Relaxed structures from a DFT study of an O vacancy in a stack of amorphous Al2O3 between TaN(001) electrodes with 4.8 more O per nm²

They can include metastable forms and reference structures, such as a clean host or a free molecule. Learned potentials proposed many of the starting structures, and made any amorphous part.

A periodic cell (Al74N65O122Ta65), relaxed in r2SCAN:
326
Lattice="11.2093 0 0 0 11.2093 0 0.498 0.6534 28.3626" pbc="T T T"
N 0.648 0.166 0.079
Ta 2.843 0.57 0.11
N 9.139 1.957 0.116
N 2.317 2.778 0.101
N 6.625 3.675 0.104
N 10.803 4.527 0.087
N 3.896 5.364 0.067
N 5.59 7.949 0.074
Ta 7.82 8.321 0.089
Ta 0.958 9.15 0.128
N 3.112 9.64 0.107
Ta 5.267 10.196 0.119
N 7.417 10.569 0.198
Ta 9.667 11.036 0.211
N 4.547 3.147 2.036
N 5.958 5.827 2.027
Ta 4.884 0.952 2.127
N 0.28 2.365 2.106
N 1.69 5.037 2.091
Ta 1.275 7.243 2.062
Ta 10.035 8.787 2.144
Ta 0.336 0.261 2.197
N 2.642 0.645 2.238
N 7.053 1.597 2.22
Ta 8.181 6.29 2.161
N 3.53 7.449 2.196
Ta 5.807 7.921 2.203
Ta 9.275 1.937 2.318
Ta 2.387 2.915 2.293
Ta 6.555 3.818 2.295
N 8.698 4.103 2.257
Ta 10.867 4.379 2.27
Ta 3.834 5.252 2.26
N 10.382 6.605 2.3
N 7.92 8.513 2.334
Ta 2.936 9.53 2.28
N 5.08 9.943 2.309
N 0.835 9.391 2.418
Ta 7.209 10.588 2.361
N 9.42 10.918 2.394
Ta 2.671 0.766 4.327
Ta 11.185 2.31 4.319
Ta 4.256 3.238 4.253
Ta 1.862 4.872 4.321
Ta 6.174 5.771 4.277
N 1.331 6.985 4.286
N 6.438 3.526 4.439
N 10.783 4.511 4.411
N 8.304 6.393 4.429
Ta 3.369 7.632 4.441
N 9.974 8.852 4.43
N 3.181 9.849 4.414
Ta 5.368 10.139 4.446
N 0.622 0.141 4.475
N 4.784 1.078 4.452
Ta 6.917 1.343 4.46
N 8.971 2.062 4.462
N 3.989 5.469 4.452
N 5.55 7.918 4.463
Ta 7.67 8.424 4.46
N 7.618 10.515 4.485
Ta 9.679 11.128 4.529
N 2.098 2.78 4.575
Ta 8.538 4.239 4.563
Ta 10.451 6.7 4.633
Ta 1.022 9.173 4.607
N 4.477 3.228 6.457
N 1.747 5.045 6.535
N 7.017 1.512 6.58
Ta 9.272 1.761 6.613
N 11.314 2.491 6.573
Ta 6.632 3.817 6.574
Ta 10.84 4.642 6.594
Ta 3.891 5.209 6.64
N 5.997 5.881 6.551
Ta 8.148 6.085 6.647
Ta 1.183 7.164 6.574
N 3.429 7.439 6.645
Ta 10.088 8.766 6.61
Ta 2.978 9.592 6.565
Ta 7.171 10.452 6.581
N 9.376 10.8 6.646
Ta 0.347 0.28 6.703
N 2.592 0.633 6.654
N 8.801 3.928 6.692
Ta 5.62 8.08 6.746
N 7.86 8.339 6.719
N 5.015 10.24 6.653
Ta 4.794 1.184 6.803
Ta 2.262 2.869 6.784
N 0.898 9.376 6.842
N 10.234 6.677 6.861
Ta 6.814 1.476 8.739
N 9.081 1.909 8.73
N 10.799 4.53 8.742
N 1.332 7.038 8.744
N 7.339 10.556 8.713
Ta 4.332 3.173 8.759
N 6.45 3.651 8.794
Ta 1.77 4.784 8.761
N 4.05 5.357 8.751
N 9.939 8.839 8.802
N 2.99 9.652 8.761
Ta 9.662 11.062 8.764
Ta 11.291 2.413 8.933
Ta 8.571 4.047 8.862
N 8.134 6.229 8.862
Ta 3.564 7.547 8.885
Ta 5.175 9.926 8.879
N 0.487 11.388 8.941
Ta 2.479 0.715 8.96
N 4.68 0.936 8.973
N 2.196 2.751 9.022
Ta 10.44 6.732 9.043
N 5.684 7.753 9.022
Ta 7.673 8.441 9.027
Ta 0.887 9.119 9.126
Ta 6.126 5.644 9.413
O 6.656 1.332 10.742
O 3.384 7.242 10.684
O 11.13 2.457 10.796
O 8.694 3.905 10.75
O 7.998 8.775 10.843
O 2.771 0.715 10.892
O 4.25 2.944 10.862
O 1.801 4.854 10.871
O 10.527 6.426 10.898
O 0.864 9.144 10.922
O 4.962 10.25 10.881
O 9.626 11.21 10.861
Al 4.722 1.051 10.955
O 6.142 5.28 11.198
Al 2.917 3.729 11.739
Al 0.644 5.829 11.848
Al 8.896 9.904 11.824
Al 10.79 1.063 11.873
Al 7.774 1.518 12.098
Al 9.617 3.837 12.226
Al 3.262 6.81 12.337
Al 4.234 9.887 12.461
O 9.395 2.107 12.634
Al 2.168 0.711 12.724
O 4.546 0.798 12.714
Al 6.703 4.493 12.72
O 1.516 7.16 12.664
Al 0.94 9.017 12.723
O 3.5 5.084 12.835
O 10.212 9.254 12.797
O 2.491 10.036 12.8
O 7.911 11.074 12.821
O 2.11 2.668 12.916
O 6.647 2.7 12.912
O 11.186 4.51 12.894
O 4.368 8.017 12.902
O 8.414 4.833 13.146
O 6.993 7.159 13.181
Al 5.836 8.247 13.836
Al 5.464 1.763 13.881
Al 8.355 6.413 13.912
O 5.194 9.927 14.064
Al 0.867 3.552 14.176
O 5.794 4.879 14.209
O 10.001 6.952 14.313
Al 4.016 4.517 14.476
Al 10.005 8.775 14.505
O 8.123 9.088 14.546
O 0.591 8.982 14.592
Al 7.897 10.897 14.594
O 2.875 0.493 14.722
O 4.332 2.741 14.803
O 6.614 0.894 14.952
O 0.825 2.013 15.028
O 2.322 4.09 15.169
Al 3.919 10.411 15.254
O 9.514 11.308 15.297
Al 2.694 2.099 15.481
O 10.717 4.213 15.481
Al 10.822 5.949 15.524
Al 6.017 5.968 15.576
O 4.049 6.066 15.601
O 7.796 6.393 15.601
O 5.813 7.857 15.643
Al 10.842 1.127 15.847
O 1.289 6.464 15.78
O 3.178 8.855 15.811
Al 1.519 8.261 15.851
Al 7.65 8.458 16.189
O 9.669 8.78 16.471
Al 2.56 5.284 16.628
Al 6.38 0.549 16.687
Al 4.25 7.719 16.671
O 7.576 10.364 16.653
O 4.771 11.02 16.719
O 11.412 11.091 16.948
Al 9.885 3.789 17.044
Al 9.525 10.504 17.009
O 8.178 4.097 17.067
O 9.948 6.169 17.086
O 10.021 2.026 17.184
O 6.114 5.392 17.245
O 2.477 1.802 17.265
O 3.95 4.181 17.35
Al 8.035 5.887 17.501
O 0.9 8.366 17.5
O 6.533 1.931 17.632
O 7.571 7.631 17.727
Al 6.622 3.619 17.845
O 1.519 4.297 17.783
Al 10.474 7.71 17.769
O 3.158 6.798 17.867
Al 1.538 0.418 18.017
O 4.946 8.737 18.035
Al 4.291 10.38 18.337
Al 2.939 3.204 18.427
O 2.586 10.331 18.429
Al 4.681 5.282 18.658
O 9.422 10.982 18.736
O 10.239 4.054 18.788
Al 1.912 7.754 18.848
Al 10.029 1.476 18.919
Al 6.344 8.048 18.901
Al 0.577 4.784 19.136
O 0.551 6.533 19.241
O 0.548 1.261 19.328
O 8.065 5.491 19.292
O 9.908 8.3 19.271
O 5.857 4.076 19.379
O 5.586 6.636 19.544
O 3.315 4.625 19.701
O 7.237 9.29 19.693
O 5.086 11.144 19.7
O 3.067 1.972 19.877
Al 8.97 9.685 20.025
Al 9.043 4.281 20.204
O 9.212 2.313 20.295
O 1.602 8.438 20.445
Al 6.585 5.447 20.524
Al 1.444 2.104 20.612
O 0.985 3.83 20.58
Al 11.064 7.722 20.588
Al 6.437 10.507 20.777
Al 4.36 1.16 21.027
O 8.164 10.977 21.089
O 10.076 5.333 21.311
O 7.611 4.241 21.385
Al 3.644 4.365 21.393
O 10.006 9.056 21.46
Al 8.72 1.296 21.676
O 4.97 5.495 21.705
O 5.913 0.673 21.848
O 7.691 6.854 21.813
O 5.863 9.144 21.869
Al 0.599 4.934 22.047
O 0.594 6.854 22.041
O 3.525 11.052 22.001
O 4.207 2.794 22.075
O 1.397 1.443 22.211
Al 1.762 8.191 22.345
O 10.158 0.619 22.514
O 2.368 4.969 22.553
Al 9.08 6.124 22.603
O 3.534 8.138 22.604
O 1.072 9.854 22.666
Al 10.519 10.09 22.748
Al 6.874 8.011 22.835
Al 4.454 9.727 22.828
O 7.725 2.066 22.927
Al 4.377 6.59 22.947
O 11.138 3.545 22.98
Al 2.106 11.22 23.041
Al 7.449 3.792 23.051
Al 11.179 1.844 23.335
Al 6.51 0.794 23.519
O 8.769 4.751 23.708
Al 4.529 3.045 23.842
O 5.836 7.007 23.823
O 9.814 7.188 23.862
O 5.983 4.118 23.962
O 7.794 8.835 24.057
O 5.606 10.346 24.084
O 1.577 7.842 24.329
O 5.132 1.523 24.42
O 3.886 5.71 24.399
O 3.176 10.31 24.373
Al 2.304 4.931 24.534
O 0.477 5.265 24.532
O 10.326 9.805 24.491
O 1.057 0.807 24.556
O 9.96 2.306 24.634
O 2.87 3.187 24.561
Al 10.222 4.084 24.561
O 7.78 11.438 24.68
Al 11.332 6.954 24.778
Al 5.549 5.543 25.089
Al 9.227 8.437 25.095
Al 6.996 9.939 25.29
Al 4.509 11.31 25.339
Al 2.484 8.939 25.367
Al 8.852 1.32 25.537
Al 2.064 2.006 25.581
Al 11.29 10.781 25.6
O 9.559 4.562 26.211
O 10.552 7.601 26.235
O 4.992 4.186 26.327
O 2.239 5.42 26.32
O 6.502 6.355 26.341
O 3.791 8.324 26.337
O 3.29 1.032 26.36
O 0.842 2.86 26.438
O 8.197 9.141 26.426
O 1.35 9.869 26.371
O 7.722 2.209 26.496
O 5.744 10.666 26.468
O 10.077 11.649 26.488
Ta 9.315 4.643 27.986
Ta 4.891 3.876 28.112
Ta 2.27 5.61 28.108
N 5.375 1.783 28.222
Ta 6.693 6.522 28.174
N 1.741 7.637 28.236
Ta 3.886 8.165 28.223
Ta 7.41 2.132 28.327
Ta 0.54 2.968 28.305
N 8.749 6.751 28.279
Ta 10.738 7.474 28.333
N 10.444 9.58 28.343

A periodic cell (Al74N65O122Ta65), relaxed in HSE06:
326
Lattice="11.2093 0 0 0 11.2093 0 0.498 0.6534 28.3626" pbc="T T T"
N 0.654 0.172 0.093
Ta 2.831 0.637 0.122
N 9.126 1.972 0.12
N 2.334 2.791 0.128
N 6.583 3.668 0.143
N 10.792 4.533 0.077
N 3.919 5.352 0.092
N 5.61 7.971 0.109
Ta 7.823 8.289 0.073
N 9.945 8.863 0.065
N 3.128 9.673 0.137
Ta 5.245 10.226 0.117
Ta 0.99 9.141 0.161
N 7.405 10.548 0.226
Ta 9.672 11.061 0.236
Ta 8.279 6.302 2.009
Ta 4.854 0.969 2.116
N 0.266 2.369 2.113
N 4.545 3.187 2.134
N 1.66 5.019 2.088
N 6.027 5.88 2.114
Ta 1.246 7.246 2.087
Ta 0.348 0.257 2.199
N 7.024 1.53 2.247
N 8.684 4.091 2.238
N 3.514 7.436 2.153
Ta 10.106 8.871 2.194
N 2.635 0.645 2.262
Ta 9.257 1.909 2.299
Ta 2.398 2.909 2.32
Ta 6.57 3.83 2.326
Ta 10.811 4.375 2.27
Ta 3.832 5.278 2.267
N 10.404 6.665 2.267
Ta 5.779 7.994 2.26
N 7.953 8.444 2.319
Ta 2.974 9.513 2.297
N 5.095 10.018 2.325
N 0.902 9.402 2.432
Ta 7.249 10.503 2.363
N 9.419 10.926 2.418
Ta 11.152 2.317 4.309
Ta 1.929 4.937 4.267
Ta 6.171 5.745 4.311
N 8.292 6.361 4.341
N 1.33 7.01 4.311
N 0.623 0.169 4.447
Ta 2.704 0.816 4.378
N 4.841 1.046 4.437
Ta 4.237 3.148 4.392
N 6.444 3.508 4.441
N 10.813 4.541 4.418
Ta 3.424 7.619 4.387
Ta 7.671 8.377 4.444
N 10.004 8.876 4.429
N 3.2 9.857 4.428
Ta 6.979 1.324 4.467
N 8.977 2.074 4.451
N 2.018 2.836 4.507
N 4.034 5.418 4.476
N 5.569 7.914 4.517
Ta 5.391 10.137 4.478
N 7.625 10.471 4.465
Ta 9.672 11.121 4.544
Ta 8.534 4.248 4.551
Ta 10.424 6.729 4.643
Ta 1.058 9.193 4.616
N 4.474 3.107 6.55
N 1.817 5.126 6.466
Ta 2.907 9.605 6.539
N 2.634 0.648 6.641
N 7.069 1.594 6.585
Ta 9.248 1.766 6.603
N 11.315 2.422 6.586
Ta 6.621 3.826 6.551
Ta 11.023 4.523 6.636
N 6.011 5.874 6.614
Ta 8.172 6.123 6.626
Ta 1.196 7.2 6.562
N 3.451 7.478 6.614
Ta 10.067 8.672 6.597
Ta 7.221 10.554 6.563
N 9.426 10.774 6.645
Ta 0.353 0.263 6.654
Ta 2.227 2.952 6.669
N 8.823 3.966 6.666
Ta 3.902 5.186 6.688
N 7.849 8.374 6.713
N 5.048 10.098 6.675
Ta 4.931 1.024 6.767
N 10.304 6.535 6.845
Ta 5.64 8.022 6.813
N 0.844 9.369 6.848
Ta 6.811 1.452 8.736
N 9.094 1.914 8.73
N 10.801 4.469 8.733
Ta 1.768 4.807 8.698
N 1.367 7.031 8.727
N 2.994 9.636 8.726
N 7.343 10.555 8.705
Ta 9.682 11.086 8.745
N 2.236 2.723 8.837
Ta 4.458 3.21 8.754
N 6.545 3.65 8.781
Ta 8.629 4.066 8.846
N 4.045 5.358 8.804
N 8.132 6.207 8.833
N 9.944 8.821 8.776
Ta 2.475 0.686 8.927
N 4.684 0.937 8.927
Ta 3.606 7.542 8.869
Ta 5.201 9.903 8.885
N 0.493 11.37 8.893
Ta 11.287 2.359 8.959
Ta 10.449 6.711 8.997
Ta 7.691 8.433 8.997
N 5.706 7.755 9.103
Ta 0.874 9.063 9.105
Ta 6.088 5.649 9.394
O 6.628 1.325 10.747
O 8.759 3.948 10.72
O 3.37 7.308 10.683
O 2.752 0.716 10.827
O 11.205 2.392 10.784
O 4.221 2.948 10.793
O 1.804 4.836 10.845
O 10.532 6.394 10.848
O 8.015 8.784 10.817
O 9.65 11.203 10.84
Al 4.7 1.024 10.934
O 0.85 9.135 10.897
O 4.927 10.259 10.896
O 6.143 5.265 11.173
Al 2.907 3.722 11.716
Al 0.632 5.803 11.806
Al 8.908 9.904 11.797
Al 10.815 1.033 11.901
Al 7.758 1.518 12.096
Al 9.586 3.862 12.245
Al 3.224 6.768 12.296
Al 4.175 9.716 12.401
O 9.381 2.123 12.585
O 1.491 7.133 12.637
O 4.42 0.922 12.697
Al 6.673 4.515 12.721
Al 0.918 9.011 12.698
Al 2.307 0.728 12.753
O 3.499 5.064 12.818
O 10.208 9.247 12.789
O 2.485 10.019 12.782
O 7.932 11.078 12.81
O 2.114 2.679 12.914
O 6.629 2.713 12.903
O 11.172 4.498 12.88
O 4.344 7.939 12.918
O 8.382 4.846 13.146
O 6.973 7.158 13.186
Al 5.811 8.232 13.841
Al 5.428 1.789 13.866
Al 8.336 6.424 13.92
O 5.145 9.914 13.981
Al 0.87 3.555 14.164
O 5.775 4.891 14.213
O 9.982 6.948 14.319
Al 3.997 4.527 14.478
Al 10.002 8.769 14.496
O 8.127 9.089 14.54
O 0.585 8.965 14.578
Al 7.904 10.899 14.584
O 2.874 0.505 14.72
O 4.321 2.758 14.825
O 6.579 0.871 14.904
O 0.826 2.03 15.037
O 2.312 4.105 15.171
Al 3.913 10.406 15.219
O 9.51 11.332 15.299
Al 2.686 2.112 15.492
O 10.708 4.223 15.485
Al 10.813 5.956 15.531
Al 6.001 5.978 15.584
O 4.041 6.072 15.612
O 7.778 6.411 15.606
O 5.796 7.871 15.641
O 1.277 6.468 15.789
Al 1.509 8.26 15.848
O 3.167 8.86 15.8
Al 10.84 1.145 15.853
Al 7.655 8.457 16.181
O 9.661 8.791 16.471
Al 6.364 0.555 16.648
Al 2.554 5.295 16.642
O 7.572 10.38 16.624
Al 4.233 7.729 16.676
O 4.768 11.001 16.693
Al 9.516 10.519 17
O 11.405 11.111 16.953
Al 9.885 3.804 17.053
O 8.178 4.11 17.077
O 9.936 6.181 17.089
O 10.018 2.042 17.19
O 6.11 5.391 17.245
O 2.472 1.817 17.273
O 3.938 4.195 17.362
Al 8.026 5.894 17.513
O 0.889 8.376 17.496
O 6.507 1.947 17.574
O 7.559 7.641 17.724
Al 6.619 3.624 17.832
O 1.515 4.313 17.802
Al 10.465 7.721 17.773
O 3.136 6.817 17.865
Al 1.532 0.435 18.022
O 4.934 8.74 18.039
Al 4.286 10.389 18.326
Al 2.929 3.218 18.44
O 2.584 10.351 18.421
Al 4.688 5.271 18.668
O 9.409 10.991 18.726
O 10.236 4.067 18.798
Al 1.895 7.761 18.845
Al 10.026 1.48 18.919
Al 6.334 8.051 18.901
Al 0.57 4.796 19.154
O 0.536 6.547 19.243
O 0.542 1.272 19.334
O 8.063 5.502 19.303
O 9.906 8.316 19.273
O 5.87 4.074 19.375
O 5.585 6.633 19.541
O 3.323 4.622 19.71
O 7.226 9.289 19.699
O 5.074 11.145 19.701
O 3.056 1.977 19.888
Al 8.96 9.697 20.022
Al 9.04 4.288 20.211
O 9.205 2.317 20.293
O 1.6 8.441 20.445
Al 6.586 5.453 20.528
Al 1.437 2.111 20.623
O 0.989 3.84 20.595
Al 11.063 7.745 20.592
Al 6.424 10.506 20.781
Al 4.345 1.156 21.036
O 8.15 10.988 21.077
O 10.075 5.324 21.326
O 7.611 4.251 21.394
Al 3.635 4.37 21.406
O 10.005 9.079 21.453
Al 8.709 1.3 21.673
O 4.962 5.499 21.711
O 7.678 6.848 21.828
O 5.897 0.668 21.853
O 5.858 9.146 21.881
O 0.586 6.866 22.044
O 3.515 11.052 22.014
O 4.192 2.798 22.086
Al 0.598 4.938 22.07
O 1.382 1.44 22.219
Al 1.761 8.194 22.35
O 10.144 0.625 22.518
O 2.368 4.986 22.567
Al 9.069 6.111 22.607
O 3.532 8.138 22.617
O 1.068 9.855 22.67
Al 10.516 10.099 22.75
Al 6.861 8.006 22.848
Al 4.45 9.731 22.836
O 7.707 2.069 22.918
O 11.141 3.547 23.007
Al 4.365 6.582 22.963
Al 7.439 3.795 23.059
Al 2.097 11.222 23.051
Al 11.168 1.843 23.348
Al 6.496 0.801 23.522
O 8.763 4.744 23.719
O 5.824 7.002 23.837
Al 4.515 3.055 23.852
O 9.801 7.188 23.853
O 5.976 4.119 23.978
O 7.781 8.838 24.062
O 5.597 10.353 24.095
O 1.575 7.849 24.332
O 5.117 1.529 24.42
O 3.882 5.701 24.419
O 3.168 10.319 24.387
O 0.475 5.273 24.549
O 10.321 9.806 24.491
O 1.048 0.806 24.567
O 9.952 2.3 24.647
O 2.86 3.192 24.58
Al 10.215 4.081 24.581
Al 2.298 4.936 24.58
O 7.768 11.452 24.685
Al 11.323 6.964 24.761
Al 5.541 5.542 25.113
Al 9.219 8.435 25.091
Al 6.995 9.951 25.292
Al 4.502 11.321 25.347
Al 2.467 8.951 25.375
Al 8.852 1.312 25.559
Al 2.054 2.006 25.594
Al 11.283 10.772 25.614
O 9.553 4.537 26.234
O 10.544 7.598 26.217
O 3.285 1.042 26.378
O 4.991 4.168 26.353
O 2.245 5.44 26.364
O 6.448 6.359 26.383
O 3.775 8.344 26.354
O 8.195 9.147 26.42
O 1.337 9.863 26.388
O 7.726 2.185 26.535
O 0.846 2.858 26.465
O 5.74 10.677 26.475
O 10.07 11.628 26.508
Ta 9.297 4.665 28.002
Ta 4.918 3.839 28.122
Ta 2.307 5.668 28.15
N 8.705 6.754 28.123
N 5.37 1.779 28.206
Ta 6.681 6.533 28.213
Ta 3.916 8.176 28.214
Ta 0.525 2.954 28.323
Ta 10.677 7.382 28.312
N 1.756 7.661 28.296
Ta 7.413 2.11 28.358

A periodic cell (Al74N65O122Ta65), relaxed in HSE06:
326
Lattice="11.2093 0 0 0 11.2093 0 0.498 0.6534 28.3626" pbc="T T T"
N 0.638 0.17 0.113
Ta 2.834 0.621 0.133
N 2.34 2.766 0.129
N 6.634 3.669 0.131
N 10.8 4.542 0.072
N 3.872 5.363 0.096
N 8.272 6.147 0.085
N 5.545 7.974 0.068
Ta 7.723 8.332 0.099
Ta 0.959 9.145 0.123
Ta 5.263 10.199 0.118
N 9.149 1.925 0.162
N 3.104 9.675 0.176
N 7.411 10.561 0.206
Ta 9.666 10.941 0.238
N 5.929 5.84 2.037
Ta 1.288 7.24 2.023
Ta 4.885 0.936 2.139
N 0.278 2.356 2.126
N 4.553 3.184 2.126
N 1.667 5.039 2.061
Ta 0.33 0.25 2.203
N 7.045 1.557 2.243
Ta 3.789 5.264 2.246
N 10.361 6.654 2.225
N 3.541 7.447 2.177
Ta 5.803 7.939 2.201
Ta 10.063 8.875 2.157
N 2.652 0.648 2.28
Ta 9.29 1.906 2.332
Ta 2.392 2.92 2.327
Ta 6.575 3.841 2.285
N 8.728 4.059 2.292
Ta 10.895 4.382 2.292
Ta 8.135 6.181 2.305
N 7.973 8.402 2.337
N 5.109 9.965 2.316
N 0.893 9.396 2.415
Ta 2.972 9.512 2.352
Ta 7.258 10.521 2.368
N 9.42 10.947 2.454
Ta 1.88 4.914 4.247
Ta 11.166 2.308 4.318
Ta 6.198 5.78 4.262
N 1.346 7.018 4.269
N 0.651 0.175 4.449
Ta 2.743 0.814 4.388
N 4.869 1.024 4.447
Ta 4.269 3.147 4.375
N 6.469 3.549 4.428
N 10.816 4.535 4.449
Ta 3.406 7.604 4.396
N 10.003 8.871 4.435
N 3.21 9.842 4.445
Ta 6.98 1.356 4.459
N 9.003 2.044 4.475
N 2.053 2.819 4.523
N 4.017 5.399 4.458
N 8.366 6.37 4.475
N 5.578 7.906 4.483
Ta 7.698 8.406 4.454
Ta 5.411 10.102 4.458
N 7.626 10.512 4.478
Ta 8.571 4.21 4.61
Ta 1.048 9.196 4.599
Ta 9.697 11.107 4.602
Ta 10.486 6.739 4.67
N 1.839 5.105 6.471
Ta 2.926 9.579 6.533
N 2.644 0.635 6.648
N 7.09 1.578 6.582
Ta 9.281 1.742 6.627
N 0.128 2.414 6.611
N 4.488 3.089 6.553
Ta 6.658 3.788 6.591
N 6.021 5.842 6.59
Ta 8.162 6.073 6.646
Ta 1.217 7.178 6.573
N 3.475 7.459 6.622
Ta 10.093 8.657 6.619
Ta 7.232 10.546 6.581
Ta 0.367 0.241 6.661
Ta 2.241 2.941 6.682
N 8.864 3.95 6.703
Ta 11.044 4.523 6.668
Ta 3.906 5.162 6.68
N 7.871 8.356 6.706
N 5.067 10.079 6.673
N 9.431 10.752 6.691
Ta 4.941 1.005 6.768
Ta 5.666 8.002 6.789
N 10.299 6.528 6.854
N 0.872 9.354 6.858
Ta 6.816 1.447 8.738
Ta 1.787 4.791 8.717
N 1.4 7.011 8.741
N 3.014 9.613 8.716
N 7.348 10.529 8.713
N 9.114 1.883 8.754
N 2.256 2.713 8.85
Ta 4.492 3.196 8.768
N 6.556 3.629 8.826
Ta 8.63 4.041 8.847
N 10.827 4.442 8.77
N 4.059 5.344 8.806
N 8.154 6.195 8.848
N 9.962 8.803 8.794
Ta 9.708 11.067 8.768
Ta 2.49 0.676 8.908
N 4.696 0.914 8.928
Ta 3.623 7.525 8.883
Ta 5.215 9.886 8.881
N 0.514 11.344 8.887
Ta 11.314 2.328 9
Ta 10.486 6.687 9.01
Ta 7.716 8.41 8.994
N 5.723 7.747 9.085
Ta 0.89 9.037 9.107
Ta 6.105 5.647 9.379
O 8.782 3.92 10.731
O 3.386 7.342 10.711
O 2.778 0.676 10.83
O 6.624 1.313 10.75
O 11.281 2.271 10.836
O 4.232 2.932 10.784
O 8.016 8.769 10.817
Al 4.726 1 10.928
O 1.803 4.816 10.866
O 10.575 6.384 10.873
O 0.853 9.157 10.903
O 4.95 10.24 10.901
O 9.719 11.165 10.871
O 6.149 5.32 11.163
Al 2.904 3.683 11.727
Al 8.909 9.886 11.796
Al 0.665 5.796 11.851
Al 10.737 1.027 11.991
Al 7.735 1.579 12.089
Al 9.585 3.891 12.26
Al 3.274 6.767 12.327
Al 4.216 9.595 12.375
O 9.371 2.143 12.601
Al 2.524 0.742 12.713
O 4.446 0.96 12.714
Al 6.695 4.664 12.747
O 1.52 7.159 12.677
Al 0.924 9.006 12.683
O 6.635 2.821 12.847
O 3.48 5.049 12.816
O 10.188 9.201 12.807
O 2.537 9.997 12.756
O 7.927 11.105 12.76
O 2.175 2.555 12.864
O 11.177 4.494 12.933
O 4.463 7.885 12.936
O 8.432 4.888 13.157
O 7.012 7.08 13.216
Al 5.453 1.912 13.824
Al 5.959 8.279 13.894
Al 8.404 6.442 13.999
O 5.134 9.927 13.96
O 5.738 4.887 14.232
Al 0.688 3.619 14.359
Al 3.966 4.554 14.488
O 9.996 7.091 14.46
Al 7.922 10.974 14.534
Al 9.944 8.977 14.572
O 7.921 9.132 14.561
O 0.601 9.23 14.631
O 2.684 0.439 14.729
O 6.623 0.995 14.826
O 4.265 2.757 14.795
Al 0.372 11.501 14.847
O 0.765 2.023 15.027
O 9.714 11.059 14.971
O 2.252 4.123 15.157
Al 3.89 10.393 15.181
Al 2.618 2.171 15.434
O 10.616 4.243 15.587
Al 6.028 5.998 15.583
O 3.984 6.089 15.591
O 7.803 6.212 15.612
O 5.789 7.858 15.65
Al 10.744 6.007 15.68
O 1.233 6.516 15.796
O 3.14 8.867 15.789
Al 1.47 8.311 15.886
Al 7.71 8.818 16.331
O 9.607 9.034 16.489
Al 6.32 0.708 16.565
Al 2.548 5.331 16.641
Al 4.231 7.736 16.649
O 7.65 10.675 16.562
O 4.788 11.023 16.605
O 0.361 11.154 16.655
Al 9.713 11.03 16.903
Al 9.726 3.46 16.998
O 8.118 4.08 17.093
O 2.526 1.888 17.209
O 9.901 6.351 17.177
O 9.645 1.711 17.264
O 6.078 5.479 17.273
O 3.952 4.25 17.352
O 6.276 2.062 17.532
Al 8.062 5.921 17.475
O 0.843 8.381 17.54
O 7.565 7.718 17.668
Al 10.334 7.952 17.732
Al 6.524 3.712 17.825
O 1.527 4.324 17.773
Al 1.54 0.523 17.872
O 3.135 6.831 17.869
O 4.941 8.782 17.999
Al 4.29 10.439 18.275
O 2.595 10.466 18.334
Al 2.957 3.249 18.415
O 10.194 3.917 18.699
Al 4.653 5.35 18.68
O 9.582 10.91 18.759
Al 1.833 7.656 18.871
Al 6.331 8.079 18.873
Al 9.995 1.449 19.004
Al 0.501 4.725 19.083
O 0.557 1.316 19.221
O 8.063 5.514 19.281
O 0.576 6.442 19.345
O 9.875 8.244 19.333
O 5.832 4.141 19.393
O 5.581 6.692 19.564
O 3.304 4.649 19.706
O 7.24 9.31 19.668
O 5.086 11.155 19.678
O 3.078 2 19.865
Al 8.994 9.686 20.019
Al 9.012 4.269 20.18
O 9.212 2.312 20.366
O 1.573 8.409 20.449
O 0.941 3.801 20.545
Al 6.585 5.481 20.519
Al 1.443 2.091 20.561
Al 11.038 7.663 20.608
Al 6.434 10.506 20.764
Al 4.355 1.157 21.009
O 8.162 10.988 21.062
O 10.06 5.321 21.287
O 7.596 4.252 21.378
Al 3.647 4.368 21.388
O 9.994 9.047 21.484
Al 8.7 1.282 21.716
O 4.956 5.511 21.712
O 5.903 0.66 21.847
O 7.679 6.845 21.838
O 5.87 9.148 21.878
Al 0.597 4.916 22.001
O 3.518 11.056 21.994
O 4.209 2.796 22.069
O 0.566 6.842 22.089
O 1.36 1.425 22.166
Al 1.747 8.185 22.339
O 2.355 4.954 22.545
O 10.135 0.607 22.551
Al 9.077 6.107 22.602
O 3.522 8.142 22.615
O 1.067 9.848 22.674
Al 4.45 9.733 22.82
Al 10.515 10.078 22.758
O 7.694 2.068 22.941
Al 6.864 8.006 22.854
O 11.146 3.561 22.997
Al 7.431 3.799 23.045
Al 4.363 6.59 22.962
Al 2.094 11.224 23.021
Al 11.172 1.852 23.324
Al 6.485 0.793 23.526
O 8.763 4.736 23.709
Al 4.517 3.046 23.831
O 5.818 7.005 23.844
O 9.786 7.17 23.887
O 5.971 4.119 23.975
O 7.776 8.828 24.087
O 5.592 10.348 24.094
O 1.57 7.844 24.349
O 5.109 1.523 24.421
O 3.873 5.696 24.409
O 3.163 10.328 24.374
O 1.055 0.817 24.543
Al 2.289 4.916 24.544
O 10.32 9.789 24.504
O 9.961 2.307 24.643
O 2.864 3.176 24.564
Al 10.217 4.088 24.576
O 0.471 5.261 24.591
O 7.763 11.446 24.695
Al 11.322 6.953 24.771
Al 5.54 5.543 25.106
Al 9.216 8.429 25.112
Al 6.981 9.946 25.296
Al 4.491 11.312 25.343
Al 2.478 8.951 25.371
Al 8.857 1.315 25.551
Al 2.06 2 25.588
Al 11.287 10.788 25.59
O 9.545 4.55 26.249
O 10.543 7.582 26.25
O 3.284 1.037 26.391
O 5.018 4.189 26.371
O 2.256 5.349 26.352
O 6.498 6.358 26.37
O 3.788 8.38 26.357
O 8.172 9.136 26.45
O 1.343 9.887 26.375
O 7.74 2.191 26.539
O 0.85 2.836 26.474
O 5.732 10.679 26.478
O 10.076 11.63 26.499
Ta 9.34 4.622 28.022
Ta 4.949 3.85 28.139
Ta 2.233 5.532 28.135
N 5.369 1.762 28.229
Ta 6.684 6.557 28.188
N 1.769 7.62 28.161
Ta 3.847 8.183 28.246
Ta 0.537 3.004 28.322
Ta 10.876 7.513 28.327
N 10.412 9.508 28.346
Ta 7.4 2.131 28.353
